Relaxed structures from a DFT study of N on S's site in free-standing monolayer SnS (puckered)

They can include metastable forms and reference structures, such as a clean host or a free molecule. Learned potentials proposed many of the starting structures, and made any amorphous part.

A slab (NS49Sn50, charge +1), relaxed in HSE06:
100
Lattice="19.8228 0 0 0 22.1929 0 0 0 19" pbc="T T F"
Sn 0.143 4.24 7.942
Sn 0.036 8.835 7.946
Sn 7.889 8.839 7.939
Sn 11.858 8.787 7.942
Sn -0.001 13.242 7.916
Sn 3.96 13.257 7.896
Sn 7.933 13.253 7.899
Sn 11.905 13.295 7.9
Sn 15.857 13.26 7.916
Sn 3.917 17.719 7.882
Sn 19.794 17.688 7.945
Sn 7.918 17.801 7.919
Sn 11.893 17.789 7.945
Sn 15.817 0.094 8.045
Sn 3.993 0.213 8.007
Sn 7.912 4.381 8.038
Sn 11.795 4.424 8.024
Sn 3.957 8.801 7.954
Sn 15.916 8.855 7.956
Sn 15.874 17.729 7.956
Sn 7.932 22.184 7.992
Sn 11.892 22.166 7.993
S 18.333 2.091 8.148
Sn 3.996 4.389 8.065
Sn 15.629 4.719 8.063
S 13.975 6.949 8.323
S 1.989 11.53 8.319
S 5.949 11.528 8.302
S 9.945 11.521 8.27
S 13.863 11.545 8.308
S 17.827 11.506 8.313
S 1.955 15.964 8.3
S 9.896 16.045 8.284
S 13.913 16.042 8.308
S 17.839 15.962 8.328
S 5.894 16.058 8.279
S 5.91 20.498 8.312
S 1.715 20.844 8.296
S 9.885 2.651 8.435
S 13.867 2.799 8.406
S 1.98 7.06 8.354
S 5.949 7.095 8.382
S 9.886 7.103 8.361
S 17.86 7.132 8.358
S 9.922 20.436 8.367
S 13.885 20.436 8.365
S 2.073 2.614 8.519
S 5.939 2.625 8.466
S 17.928 20.635 8.5
Sn 19.687 0.143 8.862
S 11.932 9.261 10.439
S 15.849 13.745 10.441
S 19.82 13.73 10.444
S 3.972 13.761 10.417
S 7.92 13.782 10.412
S 11.887 13.815 10.415
S 7.891 18.236 10.444
S 3.838 18.342 10.38
S 7.921 0.414 10.539
S 11.936 0.466 10.516
S 19.798 4.814 10.454
S 7.921 4.895 10.546
S 11.864 4.93 10.546
S 0.014 9.339 10.466
S 3.961 9.313 10.472
S 15.844 9.317 10.474
S 7.94 9.361 10.456
S 11.905 18.203 10.479
S 15.893 18.235 10.487
S 19.818 18.213 10.469
S 3.939 0.396 10.556
S 15.887 0.491 10.553
S 3.993 4.916 10.571
S 15.894 4.894 10.57
N 0.053 0.861 10.729
Sn 5.931 11.078 10.836
Sn 9.936 11.051 10.8
Sn 13.881 11.062 10.831
Sn 17.849 11.059 10.847
Sn 1.976 15.471 10.826
Sn 5.942 15.505 10.798
Sn 13.874 15.51 10.832
Sn 9.9 15.557 10.8
Sn 5.909 20.026 10.826
Sn 18.141 2.13 10.93
Sn 13.929 2.22 10.939
Sn 1.971 6.585 10.881
Sn 13.868 6.635 10.91
Sn 17.892 6.622 10.883
Sn 5.95 6.657 10.926
Sn 9.879 6.653 10.914
Sn 1.993 11.064 10.855
Sn 17.837 15.451 10.851
Sn 9.895 19.922 10.889
Sn 1.922 20.011 10.854
Sn 13.863 19.987 10.881
Sn 5.917 2.128 10.994
Sn 9.917 2.147 10.954
Sn 17.821 19.87 11.011
Sn 1.801 2.041 11.118

A slab (NS49Sn50, charge +1), relaxed in HSE06:
100
Lattice="19.8228 0 0 0 22.1929 0 0 0 19" pbc="T T F"
S 17.844 2.861 7.539
Sn 0.213 4.631 7.774
Sn 15.68 4.584 7.823
Sn 0.088 0.181 8.05
Sn 4.052 4.511 8.149
Sn 11.778 4.461 8.13
Sn 15.881 8.98 8.118
Sn 19.811 8.991 8.121
Sn 7.875 4.417 8.155
Sn 3.976 8.919 8.165
Sn 7.94 8.935 8.185
Sn 11.89 8.877 8.168
Sn 7.949 13.121 8.271
Sn 3.968 13.333 8.264
Sn 11.919 13.325 8.282
Sn 15.858 13.411 8.298
Sn 19.814 13.415 8.283
Sn 4.028 17.66 8.328
Sn 3.918 22.063 8.252
Sn 7.93 22.141 8.314
Sn 15.892 22.181 8.306
Sn 11.951 0.023 8.422
S 2.032 2.807 8.364
S 17.853 7.186 8.371
Sn 0.053 17.702 8.433
Sn 11.849 17.679 8.394
Sn 7.953 17.753 8.382
S 13.835 2.758 8.484
S 1.884 7.122 8.483
S 13.959 7.111 8.46
Sn 15.81 17.73 8.522
S 5.909 2.701 8.598
S 9.86 2.722 8.614
S 9.941 7.13 8.55
S 5.944 7.218 8.558
S 5.933 11.367 8.57
S 9.976 11.409 8.589
S 1.978 11.623 8.594
S 13.894 11.584 8.615
S 17.831 11.634 8.607
S 2.089 15.874 8.648
S 9.876 15.941 8.74
S 13.802 15.924 8.709
S 6.024 15.963 8.718
S 5.948 20.392 8.7
S 17.825 15.991 8.763
S 1.838 20.507 8.84
S 9.963 20.488 8.799
S 17.96 20.657 8.771
S 13.986 20.557 9.005
Sn 18.055 2.616 9.911
N 19.57 1.113 10.069
S 16.16 4.594 10.353
S 19.569 4.566 10.388
S 3.844 0.508 10.705
S 7.89 4.976 10.667
S 11.933 4.977 10.676
S 3.952 5.061 10.676
S 3.808 9.203 10.731
S 12.053 9.161 10.735
S 7.973 9.317 10.738
S 15.9 9.341 10.662
S 19.795 9.394 10.656
S 7.852 0.515 10.816
S 16.4 1.013 10.798
Sn 17.811 6.561 10.846
S 7.939 13.5 10.813
S 4.07 13.627 10.781
S 11.846 13.651 10.801
S 0.015 13.791 10.821
S 15.845 13.786 10.839
S 11.884 0.752 10.881
Sn 1.609 2.141 10.852
S 0.198 17.887 10.943
S 4.011 18.16 10.859
S 11.838 18.155 10.929
S 7.935 18.266 10.905
Sn 13.69 2.695 11.043
Sn 2.16 6.949 10.998
Sn 13.76 6.916 10.97
S 15.695 17.912 11.035
Sn 5.795 2.214 11.132
Sn 5.959 6.725 11.093
Sn 9.813 6.718 11.071
Sn 1.915 11.145 11.109
Sn 5.947 11.081 11.1
Sn 9.951 11.063 11.117
Sn 13.946 11.092 11.12
Sn 17.842 11.132 11.115
Sn 18.584 21.618 11.082
Sn 9.772 2.307 11.173
Sn 5.965 15.336 11.218
Sn 9.922 15.334 11.237
Sn 1.927 15.629 11.212
Sn 5.934 19.981 11.235
Sn 17.841 15.543 11.29
Sn 13.934 15.599 11.27
Sn 1.96 19.745 11.318
Sn 9.903 19.962 11.309
Sn 13.91 19.707 11.461

A slab (NS49Sn50, charge +1), relaxed in HSE06:
100
Lattice="19.8228 0 0 0 22.1929 0 0 0 19" pbc="T T F"
S 17.76 2.861 7.576
Sn 15.648 4.581 7.878
Sn 0.191 4.697 7.895
Sn 0.212 22.189 7.93
Sn 7.896 4.409 8.137
Sn 11.803 4.372 8.113
Sn 4.049 4.518 8.15
Sn 11.867 8.896 8.135
Sn 15.835 8.948 8.125
Sn 19.807 8.933 8.14
Sn 3.995 22.004 8.124
Sn 4.014 8.899 8.192
Sn 7.984 8.88 8.177
Sn 7.899 13.12 8.212
Sn 3.969 13.258 8.222
Sn 11.912 13.276 8.244
Sn 19.806 13.339 8.246
Sn 4.014 17.613 8.222
Sn 7.964 22.109 8.237
Sn 15.861 13.354 8.264
Sn 0.056 17.632 8.331
Sn 11.855 17.614 8.326
Sn 7.963 17.688 8.294
Sn 15.927 22.18 8.286
S 2.023 2.83 8.373
S 17.843 7.141 8.388
Sn 11.974 22.191 8.392
S 13.878 2.679 8.511
S 9.971 7.068 8.549
S 13.853 7.167 8.458
Sn 15.822 17.693 8.475
S 5.92 2.699 8.555
S 9.854 2.663 8.568
S 1.845 7.038 8.552
S 5.967 7.186 8.556
S 5.893 11.279 8.559
S 9.904 11.474 8.57
S 13.917 11.531 8.598
S 1.979 11.562 8.574
S 17.82 11.567 8.599
S 2.08 15.818 8.568
S 6.014 15.945 8.646
S 5.984 20.331 8.595
S 9.887 15.862 8.668
S 13.814 15.887 8.664
S 17.829 15.949 8.709
S 1.956 20.371 8.671
S 9.982 20.459 8.732
S 17.998 20.587 8.68
S 14.019 20.555 8.991
Sn 18.296 2.345 9.828
N 19.763 0.876 9.976
S 15.829 4.925 10.431
S 19.387 4.419 10.491
S 3.894 0.428 10.589
S 7.85 0.461 10.743
S 11.943 4.82 10.659
S 7.923 4.94 10.659
S 3.983 5.039 10.688
S 15.892 9.241 10.676
S 7.998 9.269 10.721
S 11.934 9.306 10.675
S 19.796 9.369 10.672
S 7.869 13.526 10.746
S 4.045 13.624 10.73
S 16.53 1.001 10.794
Sn 1.734 2.012 10.819
S 3.812 9.148 10.754
S 11.858 13.604 10.767
S 0.019 13.737 10.778
S 15.862 13.773 10.801
S 0.198 17.892 10.832
S 4.026 18.108 10.76
S 7.952 18.21 10.816
S 11.867 0.692 10.862
Sn 17.736 6.635 10.882
S 11.836 18.111 10.857
Sn 13.88 6.68 10.967
S 15.709 17.882 10.991
Sn 18.669 21.423 11.006
Sn 5.824 2.17 11.07
Sn 9.766 2.259 11.13
Sn 13.668 2.621 11.063
Sn 6 6.698 11.095
Sn 9.873 6.665 11.06
Sn 2.199 6.927 11.062
Sn 6.012 11.021 11.089
Sn 13.899 11.04 11.109
Sn 1.919 11.121 11.097
Sn 9.983 11.072 11.117
Sn 17.815 11.073 11.11
Sn 1.952 15.556 11.134
Sn 5.952 19.922 11.136
Sn 9.908 15.282 11.175
Sn 5.941 15.351 11.16
Sn 17.856 15.512 11.239
Sn 13.946 15.563 11.226
Sn 1.994 19.694 11.184
Sn 9.91 19.915 11.239
Sn 13.907 19.653 11.424

A slab (NS49Sn50, net moment 1 μB), relaxed in HSE06:
100
Lattice="19.8228 0 0 0 22.1929 0 0 0 19" pbc="T T F"
Sn 3.979 0.016 8.046
Sn 15.845 0.016 8.046
Sn 0.001 4.338 8.019
Sn 0 17.687 8.041
Sn 3.949 4.364 8.061
Sn 7.918 4.371 8.085
Sn 11.906 4.371 8.085
Sn 15.874 4.364 8.061
Sn 0 8.819 8.065
Sn 3.965 8.82 8.069
Sn 7.935 8.813 8.074
Sn 11.889 8.812 8.074
Sn 15.859 8.82 8.069
Sn 0.001 13.258 8.065
Sn 3.97 13.264 8.066
Sn 7.926 13.294 8.073
Sn 11.897 13.294 8.073
Sn 15.854 13.264 8.065
Sn 3.94 17.73 8.063
Sn 15.883 17.73 8.063
Sn 7.926 17.757 8.064
Sn 11.898 17.758 8.064
Sn 7.931 22.154 8.061
Sn 11.893 22.154 8.061
S 1.977 2.614 8.436
S 17.847 2.613 8.436
S 1.984 7.09 8.448
S 17.84 7.09 8.448
S 1.982 15.965 8.442
S 5.911 16.034 8.449
S 9.912 16.009 8.44
S 13.913 16.034 8.449
S 17.842 15.965 8.442
S 5.942 20.418 8.414
S 13.882 20.418 8.415
S 1.894 20.54 8.432
S 17.929 20.54 8.432
Sn 0 0.077 8.479
S 5.923 2.625 8.458
S 9.912 2.645 8.458
S 13.901 2.625 8.458
S 5.954 7.089 8.452
S 9.912 7.063 8.458
S 13.87 7.089 8.452
S 1.988 11.532 8.452
S 5.959 11.539 8.456
S 13.864 11.539 8.456
S 17.836 11.533 8.452
S 9.912 11.576 8.456
S 9.912 20.416 8.451
N 0.001 0.797 10.386
S 0 4.831 10.539
S 3.924 0.375 10.562
S 7.909 0.433 10.583
S 11.915 0.433 10.583
S 15.899 0.375 10.563
S 7.919 4.847 10.602
S 11.904 4.847 10.602
S 3.963 4.857 10.576
S 15.861 4.857 10.576
S 0 9.314 10.584
S 3.971 9.309 10.589
S 7.943 9.316 10.591
S 11.881 9.316 10.591
S 15.853 9.309 10.589
S 0.001 13.751 10.586
S 3.969 13.761 10.583
S 7.917 13.808 10.589
S 11.906 13.808 10.589
S 15.855 13.761 10.583
S 0 18.197 10.554
S 7.913 18.222 10.582
S 11.911 18.223 10.582
S 3.902 18.278 10.578
S 15.921 18.278 10.579
Sn 5.93 20.002 10.945
Sn 13.893 20.003 10.945
Sn 1.706 1.97 10.959
Sn 18.118 1.97 10.96
Sn 5.871 2.138 10.98
Sn 13.953 2.138 10.981
Sn 9.912 2.155 10.977
Sn 1.975 6.564 10.963
Sn 5.929 6.586 10.972
Sn 9.912 6.578 10.978
Sn 13.895 6.586 10.972
Sn 17.849 6.564 10.963
Sn 1.984 11.039 10.973
Sn 5.95 11.044 10.973
Sn 13.874 11.044 10.973
Sn 17.84 11.039 10.973
Sn 9.912 11.055 10.972
Sn 1.979 15.485 10.965
Sn 5.936 15.517 10.968
Sn 9.912 15.55 10.959
Sn 13.888 15.517 10.969
Sn 17.844 15.485 10.964
Sn 9.912 19.94 10.975
Sn 1.949 19.967 10.963
Sn 17.875 19.966 10.963

A slab (NS49Sn50, net moment 1 μB), relaxed in HSE06:
100
Lattice="19.8228 0 0 0 22.1929 0 0 0 19" pbc="T T F"
Sn 15.851 0.049 8.05
Sn 0.005 4.362 8.017
Sn 0.006 17.716 8.04
Sn 3.985 0.049 8.051
Sn 3.954 4.394 8.061
Sn 7.922 4.398 8.081
Sn 11.908 4.398 8.081
Sn 15.881 4.389 8.057
Sn 0.006 8.846 8.054
Sn 3.968 8.846 8.057
Sn 7.939 8.838 8.062
Sn 11.897 8.832 8.058
Sn 15.863 8.845 8.057
Sn 0.005 13.286 8.053
Sn 3.975 13.292 8.054
Sn 7.933 13.32 8.058
Sn 11.902 13.322 8.059
Sn 15.858 13.292 8.053
Sn 3.947 17.758 8.058
Sn 7.931 17.789 8.059
Sn 11.902 17.79 8.059
Sn 15.889 17.76 8.059
Sn 7.935 22.186 8.063
Sn 11.898 22.185 8.06
S 1.984 2.644 8.44
S 17.852 2.639 8.439
S 1.987 7.117 8.441
S 5.958 7.116 8.444
S 9.916 7.088 8.446
S 13.877 7.112 8.444
S 17.845 7.118 8.44
S 1.993 11.561 8.439
S 5.965 11.566 8.44
S 9.918 11.603 8.44
S 13.868 11.567 8.44
S 17.84 11.56 8.438
S 1.988 15.992 8.435
S 9.916 16.041 8.43
S 17.846 15.994 8.436
S 5.918 16.063 8.441
S 13.917 16.064 8.44
S 5.946 20.45 8.416
S 9.916 20.447 8.449
S 13.888 20.449 8.414
S 1.901 20.567 8.435
S 17.935 20.567 8.435
Sn 0.007 0.101 8.48
S 5.926 2.652 8.46
S 9.916 2.672 8.457
S 13.906 2.652 8.456
N 0.007 0.825 10.385
S 0.004 4.863 10.536
S 3.928 0.407 10.568
S 15.905 0.406 10.568
S 7.914 0.462 10.586
S 11.92 0.463 10.583
S 3.968 4.89 10.576
S 7.924 4.877 10.597
S 11.909 4.876 10.597
S 15.866 4.887 10.572
S 0.005 9.344 10.573
S 3.975 9.337 10.576
S 7.949 9.344 10.577
S 11.886 9.34 10.573
S 15.856 9.337 10.576
S 0.005 13.775 10.576
S 3.975 13.786 10.573
S 7.924 13.832 10.575
S 11.91 13.835 10.575
S 15.858 13.786 10.572
S 0.006 18.222 10.555
S 3.91 18.302 10.576
S 7.918 18.251 10.578
S 11.915 18.25 10.577
S 15.925 18.303 10.576
Sn 9.917 15.576 10.948
Sn 5.936 20.029 10.945
Sn 13.898 20.031 10.943
Sn 1.71 1.999 10.963
Sn 18.128 1.996 10.962
Sn 5.876 2.169 10.983
Sn 9.917 2.186 10.977
Sn 13.957 2.17 10.979
Sn 1.979 6.597 10.958
Sn 5.935 6.62 10.967
Sn 9.916 6.609 10.969
Sn 13.901 6.615 10.967
Sn 17.854 6.595 10.956
Sn 1.989 11.068 10.96
Sn 5.955 11.072 10.958
Sn 9.92 11.08 10.957
Sn 13.876 11.071 10.957
Sn 17.843 11.068 10.959
Sn 1.985 15.508 10.956
Sn 5.944 15.541 10.959
Sn 13.891 15.543 10.958
Sn 17.848 15.507 10.958
Sn 1.956 19.989 10.964
Sn 9.917 19.968 10.972
Sn 17.878 19.99 10.964

A slab (NS49Sn50, charge -1), relaxed in HSE06:
100
Lattice="19.8228 0 0 0 22.1929 0 0 0 19" pbc="T T F"
Sn 0 4.372 7.978
Sn 3.948 4.407 8.039
Sn 15.876 4.407 8.039
Sn 3.946 22.07 7.96
Sn 7.925 22.146 8.04
Sn 11.898 22.146 8.04
Sn 15.877 22.07 7.96
Sn 0 0.123 8.116
Sn 7.909 4.399 8.074
Sn 11.915 4.399 8.074
Sn 0 8.87 8.104
Sn 3.967 8.879 8.116
Sn 7.936 8.881 8.132
Sn 11.887 8.881 8.132
Sn 15.856 8.879 8.116
Sn 0 13.322 8.125
Sn 3.971 13.324 8.134
Sn 15.852 13.324 8.134
Sn 0 17.75 8.053
Sn 7.928 17.732 8.104
Sn 11.895 17.732 8.104
Sn 3.943 17.771 8.108
Sn 15.88 17.771 8.108
Sn 7.928 13.339 8.153
Sn 11.896 13.339 8.153
S 2.006 2.689 8.345
S 17.818 2.689 8.344
S 5.93 2.659 8.402
S 9.912 2.675 8.421
S 13.894 2.659 8.402
S 1.962 20.393 8.4
S 5.979 20.37 8.398
S 9.912 20.425 8.442
S 13.844 20.37 8.399
S 17.862 20.394 8.4
S 1.988 7.148 8.462
S 9.912 7.13 8.487
S 17.836 7.148 8.462
S 5.961 7.157 8.482
S 13.863 7.157 8.482
S 1.986 11.59 8.505
S 5.953 11.585 8.521
S 9.912 11.612 8.53
S 13.87 11.585 8.522
S 17.837 11.59 8.505
S 1.99 16.003 8.477
S 5.932 16.025 8.513
S 9.912 15.979 8.509
S 13.891 16.025 8.513
S 17.833 16.003 8.477
N 0 0.683 10.136
S 3.938 0.344 10.455
S 15.886 0.344 10.455
S 7.907 0.457 10.549
S 11.917 0.457 10.549
S 0 4.848 10.513
S 3.969 4.88 10.566
S 7.919 4.866 10.593
S 11.905 4.866 10.593
S 15.855 4.88 10.566
S 3.964 9.349 10.638
S 15.86 9.349 10.638
S 0 9.353 10.624
S 0 13.811 10.64
S 3.963 13.809 10.649
S 15.861 13.809 10.649
S 0 18.213 10.561
S 7.931 18.238 10.61
S 11.892 18.238 10.61
S 3.933 18.277 10.626
S 15.89 18.278 10.626
S 7.939 9.359 10.651
S 11.884 9.359 10.651
S 7.919 13.816 10.672
S 11.904 13.816 10.672
Sn 1.638 1.845 10.825
Sn 18.186 1.845 10.825
Sn 5.832 2.135 10.907
Sn 13.991 2.135 10.906
Sn 9.912 2.175 10.934
Sn 1.946 20.012 10.912
Sn 5.928 20.017 10.94
Sn 13.895 20.017 10.94
Sn 17.877 20.012 10.913
Sn 1.963 6.557 10.963
Sn 5.922 6.597 10.986
Sn 9.912 6.587 10.987
Sn 13.901 6.597 10.986
Sn 17.86 6.557 10.963
Sn 1.98 11.078 11.017
Sn 5.944 11.08 11.03
Sn 9.912 11.092 11.04
Sn 13.879 11.08 11.03
Sn 17.844 11.078 11.017
Sn 1.976 15.559 10.997
Sn 5.939 15.551 11.028
Sn 9.912 15.559 11.029
Sn 13.884 15.551 11.028
Sn 17.847 15.559 10.998
Sn 9.912 19.969 10.969

A slab (NS49Sn50, charge +2, net moment 1 μB), relaxed in rev-vdW-DF2:
100
Lattice="20.2639 0 0 0 21.2164 0 0 0 19" pbc="T T F"
S 18.213 2.618 7.639
Sn 16.056 4.432 7.946
Sn 0.16 4.473 7.914
Sn 0.003 0.225 8.094
Sn 16.222 0.013 8.178
Sn 12.071 4.334 8.219
Sn 0.005 8.655 8.167
Sn 16.236 8.656 8.164
Sn 0.009 12.859 8.247
Sn 16.225 12.86 8.247
Sn 4.025 0.035 8.339
Sn 8.097 0.042 8.34
Sn 12.154 0.106 8.344
Sn 4.1 4.303 8.269
Sn 8.062 4.281 8.258
Sn 4.09 8.585 8.258
Sn 8.098 8.58 8.284
Sn 12.14 8.57 8.256
Sn 8.135 12.726 8.326
Sn 4.034 12.847 8.277
Sn 12.204 12.845 8.286
Sn 4.092 17.02 8.324
Sn 12.146 17.032 8.334
Sn 0.036 17.093 8.314
S 18.272 6.784 8.42
Sn 8.121 17.091 8.367
Sn 16.226 17.077 8.354
S 2.029 2.507 8.461
S 14.198 2.501 8.504
S 1.973 6.718 8.546
S 14.246 6.728 8.529
S 10.183 6.712 8.61
S 6.068 6.768 8.63
S 6.11 10.859 8.619
S 10.17 10.909 8.621
S 2.038 11.028 8.616
S 14.217 11 8.607
S 18.246 11.008 8.581
S 2.128 15.141 8.597
S 14.16 15.203 8.599
S 18.26 15.267 8.626
S 6.059 2.463 8.673
S 10.108 2.506 8.655
S 6.106 15.243 8.69
S 10.142 15.208 8.684
S 6.095 19.429 8.683
S 10.155 19.478 8.715
S 14.237 19.536 8.743
S 18.315 19.523 8.66
S 1.884 19.599 8.828
Sn 18.335 2.453 10.071
N 19.861 0.932 10.203
S 16.521 4.357 10.539
S 20.045 4.345 10.56
S 16.61 0.698 10.76
S 8.084 4.646 10.825
S 12.227 4.63 10.808
S 4.026 4.651 10.84
S 16.263 8.852 10.757
S 20.249 8.889 10.754
S 16.24 13.13 10.833
S 20.254 13.122 10.834
S 4.017 0.336 10.88
S 8.082 0.375 10.914
S 12.173 0.5 10.897
S 3.934 8.769 10.862
S 8.168 8.813 10.875
S 12.294 8.763 10.861
S 4.15 13.005 10.86
S 8.126 12.99 10.921
S 12.162 13.047 10.865
S 0.148 17.167 10.884
S 16.142 17.232 10.92
S 4.05 17.348 10.925
S 8.13 17.375 10.946
S 12.188 17.353 10.933
Sn 1.487 1.982 10.987
Sn 18.229 6.472 10.981
Sn 14.072 2.45 11.107
Sn 2.161 6.575 11.109
Sn 14.087 6.614 11.09
Sn 18.84 20.342 11.095
Sn 6.062 6.42 11.216
Sn 10.031 6.483 11.187
Sn 1.966 10.735 11.191
Sn 6.068 10.704 11.192
Sn 10.155 10.694 11.197
Sn 14.261 10.743 11.178
Sn 18.255 10.721 11.162
Sn 10.191 14.867 11.249
Sn 1.953 15.003 11.186
Sn 14.297 15.034 11.191
Sn 18.255 15.022 11.2
Sn 5.948 2.146 11.266
Sn 10.075 2.209 11.254
Sn 6.076 14.851 11.255
Sn 14.244 19.06 11.304
Sn 6.064 19.231 11.276
Sn 10.113 19.186 11.296
Sn 2.031 19.023 11.361

A slab (NS49Sn50, charge +1), relaxed in rev-vdW-DF2:
100
Lattice="20.2639 0 0 0 21.2164 0 0 0 19" pbc="T T F"
Sn 8.088 8.491 7.933
Sn 12.18 8.491 7.932
Sn 16.255 8.535 7.949
Sn 0.001 12.773 7.932
Sn 4.05 12.768 7.908
Sn 8.103 12.782 7.883
Sn 12.164 12.78 7.883
Sn 16.216 12.767 7.908
Sn 4.03 17.05 7.939
Sn 8.105 17.083 7.903
Sn 12.165 17.087 7.905
Sn 16.239 17.054 7.943
Sn 8.097 0.061 7.961
Sn 12.171 0.06 7.961
Sn 4.048 0.168 8.011
Sn 16.222 0.166 8.014
Sn 0.001 4.275 8.021
Sn 8.125 4.281 7.991
Sn 12.144 4.28 7.989
Sn 0 8.536 7.974
Sn 4.01 8.537 7.951
Sn 0.001 17.022 7.955
Sn 4.104 4.36 8.072
Sn 16.164 4.359 8.074
S 10.133 10.969 8.215
S 10.134 15.264 8.246
S 6.009 6.652 8.309
S 10.133 6.711 8.315
S 14.257 6.651 8.308
S 2.03 10.971 8.321
S 6.091 10.974 8.28
S 14.176 10.974 8.281
S 18.236 10.971 8.32
S 2.021 15.22 8.307
S 18.247 15.221 8.308
S 6.018 15.301 8.26
S 14.25 15.303 8.26
S 6.051 19.496 8.315
S 10.132 19.491 8.316
S 14.214 19.492 8.318
S 1.847 2.304 8.421
S 18.421 2.299 8.426
S 6.045 2.514 8.395
S 10.133 2.482 8.367
S 14.221 2.513 8.394
S 2.017 6.739 8.388
S 18.248 6.739 8.389
S 1.807 19.744 8.365
S 18.457 19.739 8.371
Sn 0 0.313 8.757
S 8.1 13.14 10.448
S 12.166 13.141 10.448
S 8.081 0.373 10.537
S 12.183 0.371 10.537
S 8.103 8.842 10.485
S 12.163 8.84 10.484
S 0 8.877 10.543
S 4.07 8.867 10.518
S 16.195 8.867 10.516
S 0.001 13.096 10.506
S 4.076 13.101 10.478
S 16.191 13.101 10.478
S 0.002 17.331 10.533
S 3.949 17.444 10.503
S 8.093 17.355 10.477
S 12.172 17.356 10.479
S 16.318 17.443 10.507
S 4.025 0.347 10.589
S 16.238 0.345 10.592
S 0 4.624 10.591
S 4.024 4.598 10.618
S 8.103 4.616 10.556
S 12.162 4.617 10.555
S 16.243 4.596 10.619
N 0.005 0.737 10.757
Sn 10.134 10.648 10.795
Sn 6.093 14.916 10.833
Sn 14.175 14.917 10.833
Sn 10.134 14.976 10.818
Sn 10.133 2.153 10.936
Sn 6.059 6.402 10.912
Sn 10.133 6.413 10.91
Sn 14.207 6.401 10.912
Sn 2.032 10.668 10.899
Sn 6.073 10.681 10.86
Sn 14.192 10.678 10.861
Sn 18.232 10.668 10.898
Sn 2.03 14.892 10.88
Sn 18.236 14.89 10.881
Sn 10.133 19.134 10.889
Sn 6.057 19.209 10.887
Sn 14.209 19.21 10.89
Sn 6.03 2.158 10.976
Sn 14.235 2.156 10.975
Sn 2.021 6.422 10.969
Sn 18.243 6.42 10.97
Sn 1.981 19.177 10.952
Sn 18.284 19.175 10.957
Sn 1.766 2.007 11.111
Sn 18.505 2.001 11.117

A slab (NS49Sn50, net moment 1 μB), relaxed in rev-vdW-DF2:
100
Lattice="20.2639 0 0 0 21.2164 0 0 0 19" pbc="T T F"
Sn 8.102 0.05 8.041
Sn 12.163 0.05 8.04
Sn 4.051 0.067 8.015
Sn 16.214 0.067 8.014
Sn 0.001 4.26 7.997
Sn 4.039 4.274 8.043
Sn 16.223 4.277 8.041
Sn 0 16.998 8.014
Sn 8.102 17.049 8.041
Sn 12.163 17.048 8.041
Sn 8.098 4.279 8.06
Sn 12.165 4.28 8.059
Sn 0.001 8.521 8.06
Sn 4.049 8.527 8.056
Sn 8.104 8.522 8.063
Sn 12.159 8.523 8.063
Sn 16.215 8.528 8.056
Sn 0 12.762 8.054
Sn 4.057 12.768 8.053
Sn 8.106 12.796 8.061
Sn 12.158 12.796 8.061
Sn 16.207 12.767 8.053
Sn 4.031 17.039 8.058
Sn 16.233 17.038 8.058
Sn 0.001 0.148 8.373
S 2.017 2.467 8.402
S 6.056 2.472 8.417
S 10.132 2.485 8.418
S 14.208 2.474 8.415
S 18.245 2.472 8.399
S 2.027 6.732 8.434
S 6.085 6.735 8.423
S 10.132 6.711 8.428
S 14.178 6.737 8.423
S 18.238 6.732 8.433
S 2.031 10.973 8.434
S 6.09 10.977 8.434
S 10.132 11.019 8.427
S 14.174 10.977 8.434
S 18.233 10.973 8.434
S 2.027 15.21 8.416
S 10.132 15.233 8.41
S 18.237 15.209 8.416
S 6.039 15.27 8.423
S 14.225 15.269 8.423
S 1.951 19.539 8.396
S 6.074 19.459 8.391
S 10.133 19.47 8.413
S 14.19 19.459 8.391
S 18.313 19.538 8.395
N -0.002 0.674 10.396
S 4.017 0.314 10.575
S 16.246 0.315 10.573
S 8.084 0.37 10.607
S 12.181 0.37 10.606
S 0 4.579 10.567
S 4.053 4.591 10.607
S 8.095 4.585 10.627
S 12.169 4.586 10.627
S 16.21 4.594 10.606
S 0 8.848 10.628
S 4.058 8.846 10.626
S 16.206 8.846 10.626
S 8.123 8.858 10.629
S 12.14 8.859 10.629
S 0 13.095 10.622
S 4.059 13.105 10.62
S 8.09 13.144 10.627
S 12.174 13.143 10.628
S 16.205 13.104 10.62
S 0 17.332 10.58
S 3.975 17.419 10.628
S 8.095 17.362 10.606
S 12.169 17.362 10.605
S 16.289 17.418 10.628
Sn 1.708 1.9 10.97
Sn 18.552 1.902 10.967
Sn 6 2.149 10.987
Sn 10.132 2.157 10.987
Sn 14.264 2.15 10.985
Sn 2.025 6.352 10.998
Sn 6.05 6.377 10.992
Sn 10.131 6.381 10.996
Sn 14.213 6.379 10.992
Sn 18.239 6.353 10.997
Sn 2.026 10.636 11.003
Sn 6.078 10.646 11
Sn 14.185 10.646 11
Sn 18.238 10.636 11.003
Sn 10.131 10.655 10.995
Sn 2.022 14.894 10.987
Sn 6.077 14.916 10.989
Sn 14.187 14.916 10.989
Sn 18.242 14.894 10.987
Sn 10.132 14.957 10.98
Sn 1.981 19.175 10.973
Sn 6.051 19.203 10.971
Sn 10.132 19.152 10.984
Sn 14.213 19.202 10.97
Sn 18.282 19.176 10.972
